Relaxed structures from a DFT study of Rh(CH2CCH2)(CO)2 adsorbed on Si-terminated MnP-type RhSi(011) (axes b < a < c)

They can include metastable forms and reference structures, such as a clean host or a free molecule. Learned potentials proposed many of the starting structures, and made any amorphous part.

A slab (C5H4O2Rh49Si48), relaxed in rev-vdW-DF2 with the first 48 atoms held:
108
Lattice="13.2151 0 0 -5.5688 11.9845 0 0 0 25" pbc="T T F"
Si 12.645 1.027 6
Si 5.431 1.414 6
Si 7.949 4.023 6
Si 0.735 4.41 6
Si 3.253 7.019 6
Si 9.255 7.406 6
Si -1.443 10.016 6
Si 4.559 10.403 6
Rh 10.353 0.718 6.726
Rh 1.421 2.201 6.726
Rh 5.657 3.714 6.726
Rh 9.94 5.197 6.726
Rh 0.961 6.71 6.726
Rh 5.244 8.194 6.726
Rh -3.735 9.707 6.726
Rh 0.548 11.19 6.726
Rh 3.475 0.243 6.992
Rh 7.711 1.756 6.992
Rh -1.221 3.239 6.992
Rh 3.015 4.752 6.992
Rh 7.298 6.235 6.992
Rh -1.681 7.748 6.992
Rh 2.602 9.231 6.992
Rh 6.838 10.744 6.992
Si 3.701 2.543 7.718
Si 9.702 2.93 7.718
Si -0.995 5.539 7.718
Si 5.006 5.926 7.718
Si 7.524 8.535 7.718
Si 0.31 8.922 7.718
Si 2.828 11.531 7.718
Si -4.386 11.918 7.718
Si 0.161 2.173 8.795
Si 6.162 2.559 8.795
Si 8.68 5.169 8.795
Si 1.466 5.556 8.795
Si 3.984 8.165 8.795
Si -3.23 8.552 8.795
Si -0.712 11.161 8.795
Si 5.289 11.548 8.795
Rh 6.848 0.35 9.521
Rh 11.084 1.863 9.521
Rh 2.152 3.346 9.521
Rh 6.388 4.859 9.521
Rh -2.544 6.343 9.521
Rh 1.692 7.856 9.521
Rh 5.975 9.339 9.521
Rh -3.004 10.852 9.521
Rh 4.224 1.404 9.736
Rh 8.438 2.924 9.735
Rh 8.061 7.388 9.697
Rh -0.953 8.912 9.737
Rh 3.354 10.382 9.733
Rh 7.566 11.902 9.733
Rh -0.452 4.421 9.768
Rh 3.732 5.902 9.769
Si 5.788 7.079 10.432
Si 9.118 0.712 10.473
Si 1.93 1.075 10.463
Si 4.429 3.7 10.528
Si 10.449 4.08 10.47
Si -0.29 6.72 10.498
Si 8.245 9.682 10.496
Si 1.052 10.08 10.481
Si 0.933 3.416 11.646
Si 2.267 6.758 11.564
Si 5.606 0.46 11.673
Si 11.704 0.764 11.661
Si 6.969 3.809 11.708
Si 9.435 6.449 11.658
Si 4.783 9.379 11.682
Si -2.412 9.733 11.682
Rh 3.308 0.118 12.229
Rh -1.384 3.147 12.242
Rh 7.123 6.159 12.159
Rh 2.456 9.138 12.212
Rh 6.819 10.534 12.247
Rh 7.695 1.576 12.252
Rh -1.669 7.545 12.291
Rh 4.466 7.025 12.404
Rh 0.716 1.128 12.484
Rh 5.005 2.657 12.533
Rh 9.226 4.149 12.482
Rh 2.921 4.567 12.533
Rh 0.334 5.601 12.52
Rh 8.8 8.591 12.509
Rh -0.171 10.127 12.491
Rh 4.139 11.604 12.47
Si 9.93 1.928 13.022
Si 2.725 2.246 13.036
Si 1.839 11.299 13.013
Si -1.993 5.318 13.054
Si -4.184 10.886 13.063
Si 0.531 7.964 13.18
Si 5.341 4.953 13.321
Si 6.478 8.253 13.288
Rh 2.422 6.857 14.197
C 2.174 4.87 14.444
C 4.582 7.018 14.554
C 5.394 8.208 14.934
H 4.839 9.157 14.888
C 5.143 5.703 15.08
O 1.841 4.175 15.342
H 4.424 5.117 15.669
H 6.077 5.821 15.654
C 1.967 7.459 15.914
H 5.942 8.121 15.887
O 1.728 7.857 16.971

A slab (C5H4O2Rh49Si48), relaxed in rev-vdW-DF2 with the first 48 atoms held:
108
Lattice="13.2151 0 0 -5.5688 11.9845 0 0 0 25" pbc="T T F"
Si 12.645 1.027 6
Si 5.431 1.414 6
Si 7.949 4.023 6
Si 0.735 4.41 6
Si 3.253 7.019 6
Si 9.255 7.406 6
Si -1.443 10.016 6
Si 4.559 10.403 6
Rh 10.353 0.718 6.726
Rh 1.421 2.201 6.726
Rh 5.657 3.714 6.726
Rh 9.94 5.197 6.726
Rh 0.961 6.71 6.726
Rh 5.244 8.194 6.726
Rh -3.735 9.707 6.726
Rh 0.548 11.19 6.726
Rh 3.475 0.243 6.992
Rh 7.711 1.756 6.992
Rh -1.221 3.239 6.992
Rh 3.015 4.752 6.992
Rh 7.298 6.235 6.992
Rh -1.681 7.748 6.992
Rh 2.602 9.231 6.992
Rh 6.838 10.744 6.992
Si 3.701 2.543 7.718
Si 9.702 2.93 7.718
Si -0.995 5.539 7.718
Si 5.006 5.926 7.718
Si 7.524 8.535 7.718
Si 0.31 8.922 7.718
Si 2.828 11.531 7.718
Si -4.386 11.918 7.718
Si 0.161 2.173 8.795
Si 6.162 2.559 8.795
Si 8.68 5.169 8.795
Si 1.466 5.556 8.795
Si 3.984 8.165 8.795
Si -3.23 8.552 8.795
Si -0.712 11.161 8.795
Si 5.289 11.548 8.795
Rh 6.848 0.35 9.521
Rh 11.084 1.863 9.521
Rh 2.152 3.346 9.521
Rh 6.388 4.859 9.521
Rh -2.544 6.343 9.521
Rh 1.692 7.856 9.521
Rh 5.975 9.339 9.521
Rh -3.004 10.852 9.521
Rh 4.221 1.392 9.735
Rh 8.439 2.925 9.721
Rh -0.476 4.387 9.745
Rh 8.042 7.375 9.718
Rh -0.955 8.913 9.729
Rh 3.362 10.39 9.744
Rh 3.758 5.925 9.754
Rh 7.576 11.931 9.769
Si 8.245 9.72 10.447
Si 9.107 0.728 10.454
Si 1.946 1.075 10.499
Si 4.434 3.704 10.484
Si 10.45 4.068 10.492
Si -0.266 6.702 10.476
Si 5.768 7.069 10.521
Si 1.049 10.073 10.47
Si 11.683 0.772 11.573
Si 5.583 0.445 11.666
Si 0.924 3.438 11.66
Si 7.005 3.797 11.669
Si 9.433 6.386 11.652
Si 2.334 6.773 11.678
Si 4.789 9.382 11.66
Si -2.445 9.782 11.703
Rh 7.697 1.557 12.238
Rh -1.696 7.545 12.239
Rh 2.434 9.139 12.234
Rh 3.281 0.144 12.273
Rh -1.379 3.115 12.273
Rh 3.02 4.561 12.282
Rh 7.13 6.15 12.302
Rh 8.81 8.545 12.322
Rh 6.817 10.569 12.267
Rh 4.123 11.552 12.405
Rh 5.025 2.632 12.497
Rh 9.232 4.122 12.507
Rh 0.32 5.618 12.485
Rh 4.561 7.177 12.543
Rh -0.182 10.139 12.483
Rh 0.658 1.099 12.635
Si 2.741 2.308 13.013
Si 0.537 7.931 13.015
Si 1.823 11.315 13.032
Si 9.866 1.919 13.117
Si 5.249 4.936 13.076
Si -1.979 5.305 13.051
Si 6.583 8.363 13.3
Si -4.156 10.843 13.292
Rh 11.582 0.719 14.222
C 6.872 9.886 14.438
C 0.238 1.484 14.602
C 8.317 10.128 14.923
H 4.805 10.351 14.894
C 5.839 10.651 15.102
H 8.831 9.198 15.216
O 0.785 1.961 15.532
C 10.847 1.353 15.82
H -4.874 10.826 15.776
H 6.016 10.823 16.172
O 10.415 1.753 16.812

A slab (C5H4O2Rh49Si48), relaxed in rev-vdW-DF2 with the first 48 atoms held:
108
Lattice="13.2151 0 0 -5.5688 11.9845 0 0 0 25" pbc="T T F"
Si 12.645 1.027 6
Si 5.431 1.414 6
Si 7.949 4.023 6
Si 0.735 4.41 6
Si 3.253 7.019 6
Si 9.255 7.406 6
Si -1.443 10.016 6
Si 4.559 10.403 6
Rh 10.353 0.718 6.726
Rh 1.421 2.201 6.726
Rh 5.657 3.714 6.726
Rh 9.94 5.197 6.726
Rh 0.961 6.71 6.726
Rh 5.244 8.194 6.726
Rh -3.735 9.707 6.726
Rh 0.548 11.19 6.726
Rh 3.475 0.243 6.992
Rh 7.711 1.756 6.992
Rh -1.221 3.239 6.992
Rh 3.015 4.752 6.992
Rh 7.298 6.235 6.992
Rh -1.681 7.748 6.992
Rh 2.602 9.231 6.992
Rh 6.838 10.744 6.992
Si 3.701 2.543 7.718
Si 9.702 2.93 7.718
Si -0.995 5.539 7.718
Si 5.006 5.926 7.718
Si 7.524 8.535 7.718
Si 0.31 8.922 7.718
Si 2.828 11.531 7.718
Si -4.386 11.918 7.718
Si 0.161 2.173 8.795
Si 6.162 2.559 8.795
Si 8.68 5.169 8.795
Si 1.466 5.556 8.795
Si 3.984 8.165 8.795
Si -3.23 8.552 8.795
Si -0.712 11.161 8.795
Si 5.289 11.548 8.795
Rh 6.848 0.35 9.521
Rh 11.084 1.863 9.521
Rh 2.152 3.346 9.521
Rh 6.388 4.859 9.521
Rh -2.544 6.343 9.521
Rh 1.692 7.856 9.521
Rh 5.975 9.339 9.521
Rh -3.004 10.852 9.521
Rh 4.225 1.394 9.727
Rh 8.44 2.922 9.724
Rh 3.749 5.917 9.74
Rh 8.047 7.38 9.724
Rh -0.956 8.913 9.73
Rh 3.363 10.392 9.742
Rh -0.481 4.385 9.754
Rh 7.573 11.919 9.758
Si 9.107 0.725 10.463
Si 1.944 1.08 10.47
Si 4.436 3.702 10.483
Si 10.447 4.067 10.504
Si -0.275 6.703 10.473
Si 5.771 7.074 10.495
Si 8.243 9.704 10.487
Si 1.051 10.071 10.466
Si 11.671 0.763 11.556
Si 0.921 3.449 11.648
Si 5.597 0.445 11.663
Si 7.015 3.79 11.671
Si 9.419 6.409 11.671
Si 2.308 6.756 11.663
Si 4.802 9.373 11.669
Si -2.454 9.771 11.707
Rh 3.287 0.148 12.235
Rh 7.708 1.555 12.248
Rh -1.708 7.548 12.245
Rh 2.427 9.124 12.223
Rh -1.385 3.095 12.306
Rh 3.014 4.547 12.27
Rh 7.119 6.147 12.282
Rh 6.823 10.588 12.331
Rh 8.789 8.574 12.416
Rh 4.116 11.531 12.411
Rh 5.033 2.629 12.494
Rh 9.237 4.115 12.518
Rh 0.305 5.616 12.484
Rh 4.528 7.133 12.472
Rh -0.185 10.138 12.476
Rh 0.675 1.144 12.573
Si 2.75 2.303 13.004
Si 0.529 7.93 13.013
Si 1.829 11.302 13.03
Si 5.246 4.934 13.072
Si -1.992 5.305 13.055
Si 9.878 1.89 13.161
Si 6.514 8.336 13.32
Si -4.118 10.881 13.281
Rh 11.696 0.631 14.167
C 0.152 1.693 14.535
C 6.883 10.585 14.467
C 6.116 9.383 14.932
H 5.024 9.508 14.884
C -4.896 10.632 15.009
O 0.659 2.307 15.404
H 8.599 9.695 15.52
H -4.707 11.474 15.69
C 10.867 0.675 15.85
H 6.417 8.987 15.916
O 10.362 0.671 16.887
